Relaxed structures: P63/mmc GaS(0001) on P63mc ZnO(0001)A

3 cells of GaS(0001) on 4 of ZnO(0001)A, with [01-10] along [11-20]; the film is strained by +4.3% and +4.3% in the plane and −2.5% along its normal. The learned potential PET-MAD placed the film on the substrate, for up to three pairs of terminations. DFT then relaxed up to 6 Å on each side of the interface, with the rest of the substrate held and the rest of the film rigid, and the same atoms of each slab alone.

The interface (18 Ga, 36 O, 18 S and 36 Zn atoms), relaxed in r2SCAN+rVV10:
108
Lattice="6.4641 0 0 -3.232 5.5981 0 0 0 57.6" pbc="T T F"
O 1.612 0.902 7.281
O -0.032 3.749 7.287
O 3.259 3.75 7.284
Zn -1.618 4.667 7.79
Zn 0.236 2.005 7.863
Zn 2.99 2.005 7.859
Zn 1.613 4.393 7.853
O -0.012 1.861 9.802
O 3.242 1.861 9.798
O -1.617 4.666 9.839
O 1.615 4.678 9.795
Zn 1.615 0.912 10.438
Zn 4.846 0.931 10.441
Zn -0.019 3.743 10.437
Zn 3.249 3.742 10.436
O 1.616 0.933 12.408
O 4.848 0.933 12.408
O 0 3.732 12.408
O 3.232 3.732 12.408
Zn 0 1.866 13.033
Zn 3.232 1.866 13.033
Zn -1.616 4.665 13.033
Zn 1.616 4.665 13.033
O 0 1.866 15.009
O 3.232 1.866 15.009
O -1.616 4.665 15.009
O 1.616 4.665 15.009
Zn 1.616 0.933 15.634
Zn 4.848 0.933 15.634
Zn 0 3.732 15.634
Zn 3.232 3.732 15.634
O 1.616 0.933 17.61
O 4.848 0.933 17.61
O 0 3.732 17.61
O 3.232 3.732 17.61
Zn 0 1.866 18.235
Zn 3.232 1.866 18.235
Zn -1.616 4.665 18.235
Zn 1.616 4.665 18.235
O 0 1.866 20.211
O 3.232 1.866 20.211
O -1.616 4.665 20.211
O 1.616 4.665 20.211
Zn 1.616 0.933 20.836
Zn 4.848 0.933 20.836
Zn 0 3.732 20.836
Zn 3.232 3.732 20.836
O 1.616 0.933 22.811
O 4.848 0.933 22.811
O 0 3.732 22.811
O 3.232 3.732 22.811
Zn 0 1.866 23.437
Zn 3.232 1.866 23.437
Zn -1.616 4.665 23.437
Zn 1.616 4.665 23.437
O 0 1.866 25.399
O 3.203 1.856 25.41
O -1.593 4.645 25.41
O 1.622 4.695 25.41
Zn 1.59 0.912 26.042
Zn 4.842 0.967 26.042
Zn 0.032 3.72 26.042
Zn 3.232 3.732 26
O 1.538 0.86 28.015
O 4.824 1.038 28.015
O 0.103 3.701 28.015
O 3.232 3.732 27.963
Zn 3.142 1.873 28.607
Zn -1.576 4.584 28.607
Zn 1.667 4.74 28.607
Zn 0 1.866 28.77
O 0.001 1.867 30.882
S 2.628 1.879 30.864
S -1.322 4.137 30.864
S 1.93 5.184 30.863
Ga 0.919 0.329 31.752
Ga 4.674 1.842 31.752
Ga 0.875 3.432 31.752
Ga 1.053 0.049 34.179
Ga 4.365 1.867 34.179
Ga 1.052 3.687 34.179
S 5.389 0.002 35.191
S 2.157 1.868 35.191
S -1.075 3.734 35.191
S 1.084 0.003 38.287
S 4.316 1.868 38.287
S 1.084 3.734 38.287
Ga 5.393 0.002 39.295
Ga 2.161 1.868 39.295
Ga -1.071 3.734 39.295
Ga 5.39 0.003 41.735
Ga 2.158 1.869 41.735
Ga -1.074 3.735 41.735
S 1.082 0.003 42.739
S 4.314 1.869 42.739
S 1.082 3.735 42.739
S 5.389 0.002 45.827
S 2.157 1.867 45.827
S -1.075 3.733 45.827
Ga 1.082 0.001 46.834
Ga 4.314 1.867 46.834
Ga 1.082 3.733 46.834
Ga 4.312 1.864 49.284
Ga 1.08 3.73 49.284
Ga -2.152 5.596 49.284
S 2.158 1.865 50.3
S -1.074 3.731 50.3
S 2.158 5.597 50.3

The strained slab of P63/mmc GaS(0001) alone (18 Ga and 18 S atoms), relaxed in r2SCAN+rVV10:
36
Lattice="6.4641 0 0 -3.232 5.5981 0 0 0 33.6" pbc="T T F"
S 5.395 0.004 7.037
S 2.162 1.871 7.037
S -1.071 3.736 7.037
Ga 1.085 0.004 8.038
Ga 4.317 1.87 8.038
Ga 1.084 3.736 8.038
Ga 1.084 0.005 10.482
Ga 4.316 1.871 10.482
Ga 1.084 3.737 10.482
S 5.393 0.005 11.483
S 2.161 1.871 11.483
S -1.071 3.737 11.483
S 1.089 0.006 14.579
S 4.321 1.872 14.579
S 1.089 3.738 14.579
Ga 5.398 0.005 15.587
Ga 2.166 1.871 15.587
Ga -1.066 3.737 15.587
Ga 5.395 0.006 18.026
Ga 2.163 1.872 18.026
Ga -1.069 3.738 18.026
S 1.087 0.006 19.031
S 4.319 1.873 19.031
S 1.087 3.739 19.031
S 5.394 0.005 22.119
S 2.162 1.871 22.119
S -1.07 3.737 22.119
Ga 1.086 0.005 23.126
Ga 4.318 1.871 23.126
Ga 1.086 3.737 23.126
Ga 1.084 0.002 25.576
Ga 4.316 1.868 25.576
Ga 1.084 3.734 25.576
S 5.394 0.003 26.592
S 2.162 1.869 26.592
S -1.07 3.735 26.592

The interface (18 Ga, 36 O, 18 S and 36 Zn atoms), relaxed in r2SCAN+rVV10:
108
Lattice="6.4641 0 0 -3.232 5.5981 0 0 0 57.6" pbc="T T F"
Zn -1.612 2.805 6.704
O 4.848 1.049 7.537
O -0.094 3.686 7.539
O 3.323 3.683 7.541
O 1.618 0.936 7.62
Zn 1.617 4.669 7.942
Zn 0.112 1.801 8.313
Zn 3.119 1.805 8.311
Zn -1.618 4.797 8.316
O 1.617 4.664 10.016
O -0.005 1.868 10.257
O 3.227 1.868 10.258
O -1.617 4.663 10.259
Zn 4.846 0.889 10.806
Zn 0.038 3.752 10.808
Zn 3.193 3.752 10.808
Zn 1.614 0.933 10.85
O 1.616 0.933 12.793
O 4.848 0.933 12.793
O 0 3.732 12.793
O 3.232 3.732 12.793
Zn 0 1.866 13.418
Zn 3.232 1.866 13.418
Zn -1.616 4.665 13.418
Zn 1.616 4.665 13.418
O 0 1.866 15.394
O 3.232 1.866 15.394
O -1.616 4.665 15.394
O 1.616 4.665 15.394
Zn 1.616 0.933 16.019
Zn 4.848 0.933 16.019
Zn 0 3.732 16.019
Zn 3.232 3.732 16.019
O 1.616 0.933 17.995
O 4.848 0.933 17.995
O 0 3.732 17.995
O 3.232 3.732 17.995
Zn 0 1.866 18.62
Zn 3.232 1.866 18.62
Zn -1.616 4.665 18.62
Zn 1.616 4.665 18.62
O 0 1.866 20.596
O 3.232 1.866 20.596
O -1.616 4.665 20.596
O 1.616 4.665 20.596
Zn 1.616 0.933 21.221
Zn 4.848 0.933 21.221
Zn 0 3.732 21.221
Zn 3.232 3.732 21.221
O 1.616 0.933 23.196
O 4.848 0.933 23.196
O 0 3.732 23.196
O 3.232 3.732 23.196
Zn 0 1.866 23.822
Zn 3.232 1.866 23.822
Zn -1.616 4.665 23.822
Zn 1.616 4.665 23.822
O -0.035 1.81 25.795
O 3.209 1.93 25.795
O -1.543 4.662 25.795
O 1.62 4.667 25.759
Zn 1.622 0.936 26.347
Zn 4.772 0.89 26.464
Zn 0.083 3.684 26.458
Zn 3.238 3.827 26.459
O 1.627 0.938 28.41
O 4.626 0.963 28.401
O 0.1 3.522 28.395
O 3.375 3.926 28.395
Zn -0.138 1.665 28.69
Zn 3.14 2.103 28.687
Zn -1.358 4.643 28.679
S -0.45 0.967 31.348
S 2.761 2.781 31.35
S -0.505 4.692 31.344
Ga 1.678 4.68 32.287
Ga 1.681 0.945 32.379
Ga -1.551 2.816 32.354
Ga 1.681 0.948 34.801
Ga -1.55 2.814 34.791
Ga 1.681 4.68 34.755
S -0.473 0.948 35.78
S 2.759 2.814 35.78
S -0.473 4.68 35.78
S 1.686 0.949 38.875
S -1.546 2.815 38.875
S 1.686 4.681 38.875
Ga -0.469 0.948 39.884
Ga 2.763 2.814 39.884
Ga -0.469 4.68 39.884
Ga -0.472 0.949 42.323
Ga 2.76 2.815 42.323
Ga -0.472 4.681 42.323
S 1.684 0.949 43.328
S -1.548 2.815 43.328
S 1.684 4.681 43.328
S -0.473 0.948 46.416
S 2.759 2.814 46.416
S -0.473 4.68 46.416
Ga 1.684 0.947 47.423
Ga -1.548 2.813 47.423
Ga 1.684 4.679 47.423
Ga 1.682 0.944 49.873
Ga -1.55 2.81 49.873
Ga 1.682 4.676 49.873
S -0.472 0.946 50.889
S 2.76 2.812 50.889
S -0.472 4.678 50.889
